Relaxed structures from a DFT study of O at the Σ9 (114)[1-10] symmetric tilt grain boundary in fcc Ir

They can include metastable forms and reference structures, such as a clean host or a free molecule. Learned potentials proposed many of the starting structures, and made any amorphous part.

A slab (200 Ir and 1 O atoms), relaxed in r2SCAN with the first 36 atoms held:
201
Lattice="10.8752 0 0 5.4376 11.5349 0 0 0 35.73" pbc="T T F"
Ir 2.04 4.224 15.573
Ir 4.759 4.224 15.573
Ir 7.477 4.224 15.573
Ir 10.196 4.224 15.573
Ir 6.118 8.422 16.151
Ir 8.837 8.422 16.151
Ir 11.555 8.422 16.151
Ir 14.274 8.422 16.151
Ir 2.04 1.862 16.715
Ir 4.759 1.862 16.715
Ir 7.477 1.862 16.715
Ir 10.196 1.862 16.715
Ir 4.759 6.303 17.214
Ir 7.477 6.303 17.214
Ir 10.196 6.303 17.214
Ir 12.915 6.303 17.214
Ir 4.759 9.906 17.844
Ir 7.477 9.906 17.844
Ir 10.196 9.906 17.844
Ir 12.915 9.906 17.844
Ir 3.399 4.138 17.882
Ir 6.118 4.138 17.882
Ir 8.837 4.138 17.882
Ir 11.555 4.138 17.882
Ir 0.68 0.536 18.513
Ir 3.399 0.536 18.513
Ir 6.118 0.536 18.513
Ir 8.837 0.536 18.513
Ir 6.118 7.629 19.012
Ir 8.837 7.629 19.012
Ir 11.555 7.629 19.012
Ir 14.274 7.629 19.012
Ir 2.04 2.655 19.575
Ir 4.759 2.655 19.575
Ir 7.477 2.655 19.575
Ir 10.196 2.655 19.575
Ir 3.401 1.843 6.501
Ir 6.119 1.843 6.501
Ir 8.838 1.843 6.501
Ir 11.557 1.843 6.501
Ir 7.479 11.048 7.017
Ir 10.198 11.048 7.017
Ir 12.917 11.048 7.017
Ir 15.636 11.048 7.017
Ir 2.041 4.012 7.609
Ir 4.76 4.012 7.609
Ir 7.479 4.012 7.609
Ir 10.198 4.012 7.609
Ir 6.119 8.863 7.998
Ir 8.838 8.863 7.998
Ir 11.557 8.863 7.998
Ir 14.276 8.863 7.998
Ir 2.04 1.548 8.664
Ir 4.759 1.548 8.664
Ir 7.478 1.548 8.664
Ir 10.197 1.548 8.664
Ir 3.401 6.061 8.781
Ir 6.12 6.061 8.781
Ir 8.839 6.061 8.781
Ir 11.558 6.061 8.781
Ir 7.479 10.557 9.518
Ir 10.198 10.557 9.518
Ir 12.916 10.557 9.518
Ir 15.635 10.557 9.518
Ir 3.4 3.508 9.86
Ir 6.119 3.508 9.86
Ir 8.838 3.508 9.86
Ir 11.556 3.508 9.86
Ir 4.759 7.959 10.164
Ir 7.477 7.959 10.164
Ir 10.196 7.959 10.164
Ir 12.915 7.959 10.164
Ir 0.681 0.903 10.875
Ir 3.4 0.903 10.875
Ir 6.119 0.903 10.875
Ir 8.838 0.903 10.875
Ir 4.758 5.463 11.095
Ir 7.478 5.463 11.095
Ir 10.196 5.463 11.095
Ir 12.915 5.463 11.095
Ir 6.119 9.916 11.724
Ir 8.837 9.916 11.724
Ir 11.556 9.915 11.724
Ir 14.275 9.916 11.724
Ir 2.041 2.856 12.11
Ir 4.759 2.856 12.109
Ir 7.478 2.856 12.109
Ir 10.197 2.856 12.11
Ir 6.119 7.391 12.469
Ir 8.837 7.391 12.469
Ir 11.556 7.391 12.469
Ir 14.275 7.391 12.469
Ir 2.041 0.29 13.169
Ir 4.759 0.29 13.168
Ir 7.478 0.29 13.168
Ir 10.197 0.29 13.169
Ir 3.399 4.801 13.34
Ir 6.118 4.801 13.339
Ir 8.837 4.801 13.34
Ir 11.555 4.801 13.34
Ir 4.759 9.324 14.006
Ir 7.478 9.324 14.006
Ir 10.197 9.324 14.006
Ir 12.915 9.324 14.006
Ir 3.4 2.228 14.401
Ir 6.118 2.228 14.402
Ir 8.837 2.228 14.401
Ir 11.556 2.228 14.402
Ir 4.759 6.699 14.642
Ir 7.478 6.699 14.642
Ir 10.196 6.699 14.642
Ir 12.915 6.699 14.642
Ir 6.117 11.208 15.567
Ir 8.836 11.21 15.568
Ir 11.555 11.207 15.566
Ir 14.273 11.209 15.568
Ir 4.758 5.44 20.164
Ir 7.476 5.439 20.163
Ir 10.195 5.44 20.16
Ir 12.915 5.44 20.158
Ir 6.118 9.986 20.155
Ir 8.837 9.987 20.153
Ir 11.555 9.986 20.153
Ir 14.273 9.987 20.153
Ir 0.68 0.929 21.083
Ir 3.399 0.93 21.083
Ir 6.118 0.928 21.083
Ir 8.837 0.93 21.083
Ir 4.759 7.994 21.326
Ir 7.478 7.994 21.326
Ir 10.197 7.993 21.327
Ir 12.915 7.993 21.326
Ir 3.399 3.555 21.726
Ir 6.119 3.553 21.722
Ir 8.838 3.555 21.725
Ir 11.556 3.557 21.716
Ir 7.479 10.568 22.387
Ir 10.195 10.565 22.386
Ir 12.916 10.565 22.386
Ir 15.633 10.568 22.387
Ir 3.397 6.059 22.563
Ir 6.119 6.057 22.553
Ir 8.841 6.059 22.563
Ir 11.557 6.055 22.563
Ir 2.041 1.623 23.256
Ir 4.76 1.62 23.252
Ir 7.478 1.62 23.252
Ir 10.197 1.623 23.256
Ir 6.119 8.625 23.621
Ir 8.836 8.623 23.622
Ir 11.556 8.621 23.618
Ir 14.277 8.623 23.621
Ir 2.039 4.148 23.998
Ir 4.761 4.144 24.003
Ir 7.476 4.144 24.003
Ir 10.198 4.147 23.998
Ir 6.118 11.223 24.63
Ir 8.841 11.225 24.636
Ir 11.556 11.226 24.627
Ir 14.271 11.225 24.636
Ir 4.763 6.665 24.845
Ir 7.475 6.664 24.845
Ir 10.2 6.671 24.86
Ir 12.913 6.671 24.86
Ir 11.556 2.193 25.549
Ir 3.399 2.189 25.557
Ir 6.118 2.188 25.553
Ir 8.838 2.189 25.557
Ir 4.76 9.274 25.873
Ir 7.477 9.274 25.873
Ir 10.201 9.273 25.872
Ir 12.912 9.273 25.872
Ir 3.401 4.79 26.205
Ir 6.119 4.787 26.209
Ir 8.838 4.79 26.205
Ir 11.557 4.804 26.213
Ir 2.033 0.311 26.932
Ir 10.207 0.311 26.932
Ir 4.755 0.294 26.952
Ir 7.485 0.294 26.952
Ir 6.119 7.312 27.054
Ir 8.844 7.309 27.075
Ir 11.556 7.307 27.067
Ir 14.269 7.307 27.075
Ir 2.038 3.109 27.734
Ir 4.761 3.076 27.72
Ir 7.478 3.076 27.719
Ir 10.201 3.109 27.735
Ir 6.119 9.79 28.115
Ir 8.839 9.755 28.129
Ir 11.557 9.829 28.093
Ir 14.274 9.755 28.13
Ir 3.464 5.252 28.699
Ir 6.12 5.271 28.717
Ir 8.776 5.252 28.699
Ir 11.558 5.127 28.777
Ir 4.769 7.624 29.224
Ir 7.469 7.624 29.224
Ir 10.119 7.646 29.271
Ir 12.995 7.645 29.271
O 11.557 6.595 30.215

A slab (200 Ir and 1 O atoms), relaxed in r2SCAN with the first 36 atoms held:
201
Lattice="10.8752 0 0 5.4376 11.5349 0 0 0 35.73" pbc="T T F"
Ir 2.04 4.224 15.573
Ir 4.759 4.224 15.573
Ir 7.477 4.224 15.573
Ir 10.196 4.224 15.573
Ir 6.118 8.422 16.151
Ir 8.837 8.422 16.151
Ir 11.555 8.422 16.151
Ir 14.274 8.422 16.151
Ir 2.04 1.862 16.715
Ir 4.759 1.862 16.715
Ir 7.477 1.862 16.715
Ir 10.196 1.862 16.715
Ir 4.759 6.303 17.214
Ir 7.477 6.303 17.214
Ir 10.196 6.303 17.214
Ir 12.915 6.303 17.214
Ir 4.759 9.906 17.844
Ir 7.477 9.906 17.844
Ir 10.196 9.906 17.844
Ir 12.915 9.906 17.844
Ir 3.399 4.138 17.882
Ir 6.118 4.138 17.882
Ir 8.837 4.138 17.882
Ir 11.555 4.138 17.882
Ir 0.68 0.536 18.513
Ir 3.399 0.536 18.513
Ir 6.118 0.536 18.513
Ir 8.837 0.536 18.513
Ir 6.118 7.629 19.012
Ir 8.837 7.629 19.012
Ir 11.555 7.629 19.012
Ir 14.274 7.629 19.012
Ir 2.04 2.655 19.575
Ir 4.759 2.655 19.575
Ir 7.477 2.655 19.575
Ir 10.196 2.655 19.575
Ir 3.401 1.843 6.5
Ir 6.12 1.843 6.5
Ir 8.838 1.843 6.5
Ir 11.557 1.843 6.5
Ir 7.48 11.047 7.016
Ir 10.198 11.047 7.016
Ir 12.917 11.047 7.016
Ir 15.636 11.047 7.016
Ir 2.041 4.011 7.608
Ir 4.76 4.011 7.608
Ir 7.479 4.011 7.608
Ir 10.198 4.011 7.608
Ir 6.119 8.863 7.998
Ir 8.838 8.863 7.998
Ir 11.557 8.863 7.998
Ir 14.276 8.863 7.998
Ir 2.041 1.548 8.663
Ir 4.759 1.548 8.663
Ir 7.478 1.548 8.663
Ir 10.197 1.548 8.663
Ir 3.401 6.06 8.78
Ir 6.12 6.06 8.781
Ir 8.839 6.06 8.781
Ir 11.558 6.06 8.78
Ir 7.479 10.556 9.517
Ir 10.198 10.556 9.517
Ir 12.917 10.556 9.517
Ir 15.635 10.556 9.517
Ir 3.4 3.508 9.859
Ir 6.119 3.508 9.859
Ir 8.838 3.508 9.859
Ir 11.556 3.508 9.859
Ir 4.759 7.959 10.163
Ir 7.477 7.959 10.163
Ir 10.196 7.959 10.163
Ir 12.915 7.959 10.163
Ir 0.681 0.903 10.874
Ir 3.4 0.903 10.875
Ir 6.119 0.903 10.875
Ir 8.838 0.903 10.875
Ir 4.759 5.462 11.095
Ir 7.478 5.462 11.095
Ir 10.196 5.462 11.095
Ir 12.915 5.462 11.095
Ir 6.119 9.915 11.723
Ir 8.838 9.915 11.723
Ir 11.556 9.915 11.723
Ir 14.275 9.915 11.723
Ir 2.041 2.856 12.109
Ir 4.759 2.856 12.109
Ir 7.478 2.856 12.109
Ir 10.197 2.856 12.109
Ir 6.119 7.391 12.469
Ir 8.838 7.391 12.469
Ir 11.556 7.391 12.469
Ir 14.275 7.391 12.469
Ir 2.041 0.29 13.168
Ir 4.76 0.29 13.168
Ir 7.478 0.29 13.168
Ir 10.197 0.29 13.168
Ir 3.399 4.801 13.34
Ir 6.118 4.801 13.34
Ir 8.837 4.801 13.34
Ir 11.556 4.801 13.339
Ir 4.759 9.324 14.006
Ir 7.478 9.324 14.005
Ir 10.197 9.324 14.005
Ir 12.916 9.324 14.005
Ir 3.399 2.228 14.401
Ir 6.118 2.228 14.401
Ir 8.837 2.228 14.401
Ir 11.556 2.228 14.401
Ir 4.759 6.699 14.641
Ir 7.478 6.699 14.641
Ir 10.197 6.699 14.641
Ir 12.915 6.699 14.641
Ir 6.117 11.208 15.566
Ir 8.836 11.209 15.567
Ir 11.555 11.209 15.567
Ir 14.274 11.209 15.567
Ir 4.756 5.439 20.158
Ir 7.479 5.439 20.157
Ir 10.198 5.444 20.168
Ir 12.912 5.444 20.169
Ir 6.117 9.987 20.153
Ir 8.837 9.987 20.154
Ir 11.555 9.987 20.154
Ir 14.273 9.987 20.154
Ir 0.68 0.931 21.085
Ir 3.399 0.931 21.084
Ir 6.118 0.93 21.085
Ir 8.837 0.931 21.084
Ir 4.76 7.994 21.326
Ir 7.476 7.993 21.326
Ir 10.195 7.993 21.326
Ir 12.916 7.993 21.326
Ir 3.399 3.557 21.72
Ir 6.119 3.555 21.722
Ir 8.838 3.556 21.721
Ir 11.556 3.556 21.721
Ir 7.478 10.567 22.386
Ir 10.195 10.569 22.387
Ir 12.915 10.569 22.388
Ir 15.633 10.567 22.386
Ir 3.409 6.057 22.567
Ir 6.119 6.058 22.559
Ir 8.829 6.057 22.567
Ir 11.556 6.055 22.564
Ir 2.039 1.62 23.255
Ir 4.759 1.622 23.26
Ir 7.478 1.622 23.26
Ir 10.197 1.62 23.256
Ir 6.119 8.624 23.616
Ir 8.838 8.623 23.618
Ir 11.556 8.628 23.62
Ir 14.274 8.623 23.618
Ir 2.043 4.139 24.005
Ir 10.194 4.139 24.005
Ir 4.76 4.151 23.999
Ir 7.477 4.152 23.999
Ir 6.118 11.229 24.629
Ir 8.835 11.227 24.633
Ir 11.555 11.225 24.635
Ir 14.277 11.226 24.633
Ir 10.207 6.663 24.834
Ir 12.906 6.662 24.834
Ir 4.758 6.679 24.868
Ir 7.48 6.679 24.868
Ir 3.399 2.191 25.564
Ir 6.118 2.184 25.562
Ir 8.837 2.19 25.565
Ir 11.556 2.192 25.561
Ir 4.762 9.267 25.873
Ir 7.476 9.267 25.874
Ir 10.195 9.264 25.867
Ir 12.916 9.264 25.868
Ir 3.397 4.792 26.204
Ir 6.119 4.778 26.188
Ir 8.841 4.792 26.204
Ir 11.557 4.795 26.207
Ir 2.047 0.301 26.948
Ir 4.756 0.281 26.946
Ir 7.484 0.281 26.945
Ir 10.192 0.302 26.948
Ir 6.118 7.302 27.067
Ir 8.813 7.32 27.076
Ir 11.556 7.315 27.059
Ir 14.299 7.32 27.076
Ir 2.044 3.11 27.734
Ir 4.76 3.1 27.726
Ir 7.478 3.099 27.726
Ir 10.194 3.11 27.734
Ir 6.119 9.846 28.076
Ir 8.833 9.758 28.128
Ir 11.557 9.777 28.117
Ir 14.28 9.758 28.128
Ir 6.12 5.214 28.681
Ir 3.404 5.298 28.711
Ir 8.836 5.299 28.712
Ir 11.557 5.278 28.713
Ir 10.198 7.611 29.228
Ir 12.916 7.611 29.228
Ir 4.705 7.637 29.362
Ir 7.534 7.638 29.362
O 6.12 7.78 30.639

A slab (200 Ir and 1 O atoms), relaxed in r2SCAN with the first 36 atoms held:
201
Lattice="10.8752 0 0 5.4376 11.5349 0 0 0 35.73" pbc="T T F"
Ir 2.04 4.224 15.573
Ir 4.759 4.224 15.573
Ir 7.477 4.224 15.573
Ir 10.196 4.224 15.573
Ir 6.118 8.422 16.151
Ir 8.837 8.422 16.151
Ir 11.555 8.422 16.151
Ir 14.274 8.422 16.151
Ir 2.04 1.862 16.715
Ir 4.759 1.862 16.715
Ir 7.477 1.862 16.715
Ir 10.196 1.862 16.715
Ir 4.759 6.303 17.214
Ir 7.477 6.303 17.214
Ir 10.196 6.303 17.214
Ir 12.915 6.303 17.214
Ir 4.759 9.906 17.844
Ir 7.477 9.906 17.844
Ir 10.196 9.906 17.844
Ir 12.915 9.906 17.844
Ir 3.399 4.138 17.882
Ir 6.118 4.138 17.882
Ir 8.837 4.138 17.882
Ir 11.555 4.138 17.882
Ir 0.68 0.536 18.513
Ir 3.399 0.536 18.513
Ir 6.118 0.536 18.513
Ir 8.837 0.536 18.513
Ir 6.118 7.629 19.012
Ir 8.837 7.629 19.012
Ir 11.555 7.629 19.012
Ir 14.274 7.629 19.012
Ir 2.04 2.655 19.575
Ir 4.759 2.655 19.575
Ir 7.477 2.655 19.575
Ir 10.196 2.655 19.575
Ir 3.4 1.843 6.5
Ir 6.119 1.843 6.5
Ir 8.838 1.843 6.5
Ir 11.557 1.843 6.5
Ir 7.479 11.048 7.016
Ir 10.198 11.048 7.016
Ir 12.917 11.048 7.016
Ir 15.636 11.048 7.016
Ir 2.041 4.011 7.609
Ir 4.76 4.011 7.609
Ir 7.479 4.011 7.609
Ir 10.197 4.011 7.609
Ir 6.119 8.863 7.998
Ir 8.838 8.863 7.998
Ir 11.557 8.863 7.998
Ir 14.275 8.863 7.998
Ir 2.04 1.548 8.663
Ir 4.759 1.548 8.663
Ir 7.478 1.548 8.663
Ir 10.197 1.548 8.663
Ir 3.401 6.06 8.781
Ir 6.12 6.061 8.781
Ir 8.839 6.06 8.781
Ir 11.558 6.06 8.781
Ir 7.479 10.556 9.518
Ir 10.197 10.556 9.518
Ir 12.916 10.556 9.518
Ir 15.635 10.556 9.518
Ir 3.4 3.508 9.86
Ir 6.119 3.508 9.859
Ir 8.837 3.508 9.86
Ir 11.556 3.508 9.86
Ir 4.758 7.959 10.163
Ir 7.477 7.959 10.163
Ir 10.196 7.959 10.163
Ir 12.915 7.959 10.163
Ir 0.681 0.903 10.875
Ir 3.4 0.903 10.875
Ir 6.119 0.903 10.875
Ir 8.838 0.903 10.875
Ir 4.758 5.463 11.095
Ir 7.477 5.463 11.095
Ir 10.196 5.463 11.095
Ir 12.915 5.463 11.095
Ir 6.118 9.916 11.723
Ir 8.837 9.915 11.723
Ir 11.556 9.915 11.723
Ir 14.275 9.915 11.723
Ir 2.04 2.856 12.109
Ir 4.759 2.856 12.109
Ir 7.478 2.856 12.109
Ir 10.197 2.856 12.109
Ir 6.119 7.391 12.469
Ir 8.837 7.391 12.469
Ir 11.556 7.391 12.469
Ir 14.275 7.391 12.469
Ir 2.041 0.29 13.168
Ir 4.759 0.29 13.168
Ir 7.478 0.29 13.168
Ir 10.197 0.29 13.168
Ir 3.399 4.801 13.34
Ir 6.118 4.801 13.339
Ir 8.837 4.801 13.34
Ir 11.555 4.801 13.34
Ir 4.759 9.324 14.005
Ir 7.478 9.324 14.005
Ir 10.197 9.324 14.005
Ir 12.915 9.324 14.005
Ir 3.4 2.228 14.402
Ir 6.118 2.228 14.401
Ir 8.837 2.228 14.401
Ir 11.556 2.228 14.401
Ir 4.759 6.699 14.641
Ir 7.477 6.699 14.641
Ir 10.196 6.699 14.641
Ir 12.915 6.699 14.641
Ir 6.117 11.208 15.567
Ir 8.836 11.209 15.567
Ir 11.555 11.207 15.567
Ir 14.274 11.208 15.567
Ir 4.76 5.442 20.164
Ir 7.475 5.442 20.164
Ir 10.194 5.44 20.159
Ir 12.915 5.44 20.159
Ir 6.118 9.987 20.154
Ir 8.836 9.987 20.154
Ir 11.555 9.987 20.153
Ir 14.274 9.987 20.154
Ir 0.68 0.929 21.084
Ir 3.398 0.93 21.083
Ir 6.118 0.931 21.084
Ir 8.838 0.93 21.083
Ir 4.757 7.994 21.328
Ir 7.48 7.994 21.328
Ir 10.197 7.994 21.326
Ir 12.915 7.994 21.326
Ir 3.4 3.556 21.722
Ir 6.119 3.556 21.721
Ir 8.837 3.556 21.722
Ir 11.556 3.556 21.719
Ir 7.477 10.568 22.388
Ir 10.196 10.566 22.387
Ir 12.915 10.566 22.387
Ir 15.633 10.568 22.387
Ir 3.396 6.056 22.563
Ir 6.119 6.056 22.555
Ir 8.841 6.056 22.564
Ir 11.556 6.059 22.559
Ir 2.04 1.624 23.256
Ir 4.761 1.621 23.253
Ir 7.477 1.621 23.252
Ir 10.197 1.624 23.256
Ir 6.118 8.624 23.621
Ir 8.838 8.624 23.621
Ir 11.556 8.623 23.621
Ir 14.274 8.624 23.621
Ir 4.758 4.144 24.004
Ir 7.479 4.144 24.005
Ir 10.196 4.15 23.998
Ir 2.041 4.15 23.998
Ir 6.118 11.229 24.63
Ir 8.839 11.229 24.634
Ir 11.556 11.226 24.624
Ir 14.272 11.229 24.634
Ir 4.761 6.666 24.854
Ir 7.477 6.666 24.854
Ir 10.194 6.672 24.855
Ir 12.919 6.673 24.854
Ir 6.119 2.194 25.549
Ir 3.402 2.188 25.562
Ir 8.835 2.188 25.562
Ir 11.556 2.202 25.552
Ir 4.759 9.268 25.856
Ir 7.478 9.267 25.857
Ir 10.207 9.279 25.885
Ir 12.905 9.28 25.886
Ir 3.403 4.781 26.213
Ir 6.119 4.79 26.209
Ir 8.836 4.782 26.213
Ir 11.557 4.785 26.194
Ir 2.038 0.304 26.94
Ir 4.762 0.292 26.948
Ir 7.478 0.293 26.949
Ir 10.202 0.305 26.941
Ir 6.118 7.312 27.059
Ir 8.857 7.32 27.073
Ir 11.556 7.289 27.055
Ir 14.255 7.319 27.072
Ir 2.044 3.099 27.734
Ir 4.767 3.083 27.718
Ir 7.471 3.083 27.718
Ir 10.195 3.1 27.735
Ir 6.12 9.781 28.112
Ir 8.789 9.801 28.103
Ir 14.325 9.8 28.103
Ir 11.557 9.867 28.169
Ir 11.558 5.216 28.692
Ir 3.396 5.292 28.722
Ir 6.12 5.262 28.711
Ir 8.844 5.292 28.722
Ir 4.771 7.595 29.229
Ir 7.467 7.594 29.228
Ir 10.128 7.607 29.279
Ir 12.986 7.607 29.279
O 11.557 8.869 29.963

A slab (199 Ir and 1 O atoms), relaxed in r2SCAN with the first 36 atoms held:
200
Lattice="10.8752 0 0 5.4376 11.5349 0 0 0 35.73" pbc="T T F"
Ir 2.04 4.224 15.573
Ir 4.759 4.224 15.573
Ir 7.477 4.224 15.573
Ir 10.196 4.224 15.573
Ir 6.118 8.422 16.151
Ir 8.837 8.422 16.151
Ir 11.555 8.422 16.151
Ir 14.274 8.422 16.151
Ir 2.04 1.862 16.715
Ir 4.759 1.862 16.715
Ir 7.477 1.862 16.715
Ir 10.196 1.862 16.715
Ir 4.759 6.303 17.214
Ir 7.477 6.303 17.214
Ir 10.196 6.303 17.214
Ir 12.915 6.303 17.214
Ir 4.759 9.906 17.844
Ir 7.477 9.906 17.844
Ir 10.196 9.906 17.844
Ir 12.915 9.906 17.844
Ir 3.399 4.138 17.882
Ir 6.118 4.138 17.882
Ir 8.837 4.138 17.882
Ir 11.555 4.138 17.882
Ir 0.68 0.536 18.513
Ir 3.399 0.536 18.513
Ir 6.118 0.536 18.513
Ir 8.837 0.536 18.513
Ir 6.118 7.629 19.012
Ir 8.837 7.629 19.012
Ir 11.555 7.629 19.012
Ir 14.274 7.629 19.012
Ir 2.04 2.655 19.575
Ir 4.759 2.655 19.575
Ir 7.477 2.655 19.575
Ir 10.196 2.655 19.575
O 2.041 0.827 5.511
Ir 3.479 1.878 6.453
Ir 6.128 1.856 6.5
Ir 8.828 1.856 6.5
Ir 11.478 1.878 6.454
Ir 7.48 10.895 6.947
Ir 10.261 11.018 7.025
Ir 12.917 11.038 7.007
Ir 15.572 11.019 7.025
Ir 4.758 3.987 7.595
Ir 7.479 4.021 7.609
Ir 10.198 3.987 7.595
Ir 2.041 4.06 7.631
Ir 11.557 8.843 8.004
Ir 14.275 8.843 8.005
Ir 6.122 8.875 7.99
Ir 8.835 8.875 7.99
Ir 4.753 1.539 8.649
Ir 10.202 1.541 8.649
Ir 2.04 1.539 8.658
Ir 7.478 1.544 8.67
Ir 3.406 6.061 8.772
Ir 6.128 6.078 8.793
Ir 8.83 6.078 8.793
Ir 11.552 6.061 8.773
Ir 7.478 10.57 9.512
Ir 10.198 10.557 9.519
Ir 12.916 10.553 9.515
Ir 15.635 10.557 9.519
Ir 3.396 3.505 9.853
Ir 6.119 3.506 9.852
Ir 8.836 3.506 9.852
Ir 11.56 3.505 9.853
Ir 4.76 7.957 10.168
Ir 7.477 7.96 10.175
Ir 10.196 7.957 10.167
Ir 12.915 7.955 10.172
Ir 0.684 0.904 10.864
Ir 3.397 0.903 10.865
Ir 6.122 0.897 10.88
Ir 8.834 0.897 10.88
Ir 4.755 5.457 11.089
Ir 7.477 5.455 11.095
Ir 10.2 5.457 11.089
Ir 12.915 5.459 11.097
Ir 6.12 9.915 11.728
Ir 8.835 9.916 11.728
Ir 11.558 9.912 11.722
Ir 14.273 9.912 11.722
Ir 2.04 2.853 12.107
Ir 4.76 2.856 12.104
Ir 7.478 2.857 12.104
Ir 10.195 2.856 12.104
Ir 6.119 7.39 12.469
Ir 8.837 7.39 12.469
Ir 11.557 7.388 12.473
Ir 14.275 7.388 12.473
Ir 2.041 0.289 13.163
Ir 4.756 0.293 13.162
Ir 7.478 0.29 13.172
Ir 10.2 0.293 13.162
Ir 3.4 4.798 13.339
Ir 6.117 4.8 13.339
Ir 8.838 4.8 13.339
Ir 11.555 4.798 13.339
Ir 4.76 9.323 14
Ir 7.478 9.325 14.009
Ir 10.196 9.323 14
Ir 12.915 9.321 14.004
Ir 3.399 2.227 14.4
Ir 6.118 2.228 14.401
Ir 8.837 2.228 14.401
Ir 11.556 2.227 14.4
Ir 4.759 6.698 14.642
Ir 7.478 6.697 14.642
Ir 10.196 6.698 14.642
Ir 12.915 6.697 14.643
Ir 6.116 11.207 15.566
Ir 8.837 11.208 15.568
Ir 11.555 11.209 15.56
Ir 14.273 11.208 15.561
Ir 11.558 9.986 20.15
Ir 14.271 9.986 20.149
Ir 4.758 5.439 20.159
Ir 7.477 5.442 20.159
Ir 10.195 5.44 20.16
Ir 12.914 5.438 20.172
Ir 6.117 9.984 20.152
Ir 8.837 9.984 20.152
Ir 0.681 0.928 21.083
Ir 3.398 0.927 21.083
Ir 6.111 0.933 21.09
Ir 8.843 0.933 21.09
Ir 4.756 7.991 21.327
Ir 7.477 7.993 21.326
Ir 10.199 7.991 21.327
Ir 12.915 7.99 21.325
Ir 3.396 3.553 21.726
Ir 6.117 3.561 21.722
Ir 8.838 3.561 21.722
Ir 11.559 3.553 21.725
Ir 7.477 10.557 22.388
Ir 10.195 10.561 22.38
Ir 12.915 10.567 22.381
Ir 15.634 10.561 22.38
Ir 3.398 6.051 22.567
Ir 6.119 6.054 22.563
Ir 8.837 6.054 22.563
Ir 11.558 6.051 22.567
Ir 2.04 1.619 23.251
Ir 4.759 1.621 23.259
Ir 7.478 1.623 23.251
Ir 10.196 1.621 23.259
Ir 6.105 8.606 23.616
Ir 8.851 8.606 23.616
Ir 11.559 8.62 23.619
Ir 14.272 8.621 23.618
Ir 2.04 4.122 24.049
Ir 4.749 4.145 24.017
Ir 7.478 4.144 24.009
Ir 10.207 4.145 24.017
Ir 6.115 11.229 24.617
Ir 8.84 11.229 24.616
Ir 11.558 11.231 24.617
Ir 14.273 11.231 24.617
Ir 4.753 6.662 24.857
Ir 7.478 6.673 24.86
Ir 10.203 6.662 24.857
Ir 12.916 6.656 24.853
Ir 6.112 2.201 25.54
Ir 8.842 2.201 25.54
Ir 3.384 2.209 25.583
Ir 11.571 2.209 25.584
Ir 7.478 9.262 25.849
Ir 4.754 9.285 25.868
Ir 10.201 9.286 25.869
Ir 12.915 9.28 25.869
Ir 6.112 4.794 26.21
Ir 8.845 4.794 26.21
Ir 3.364 4.763 26.254
Ir 11.593 4.764 26.255
Ir 2.042 0.223 26.864
Ir 4.744 0.319 26.934
Ir 7.479 0.296 26.925
Ir 10.214 0.318 26.933
Ir 6.114 7.318 27.063
Ir 8.842 7.318 27.063
Ir 11.562 7.329 27.053
Ir 14.269 7.329 27.053
Ir 4.817 3.109 27.709
Ir 7.478 3.104 27.725
Ir 10.14 3.108 27.708
Ir 6.114 9.775 28.114
Ir 8.844 9.775 28.115
Ir 11.562 9.816 28.109
Ir 14.27 9.815 28.109
Ir 6.115 5.291 28.713
Ir 8.845 5.291 28.713
Ir 3.396 5.372 28.711
Ir 11.563 5.372 28.712
Ir 4.764 7.617 29.225
Ir 10.194 7.619 29.225
Ir 7.479 7.68 29.221
Ir 12.916 7.667 29.226
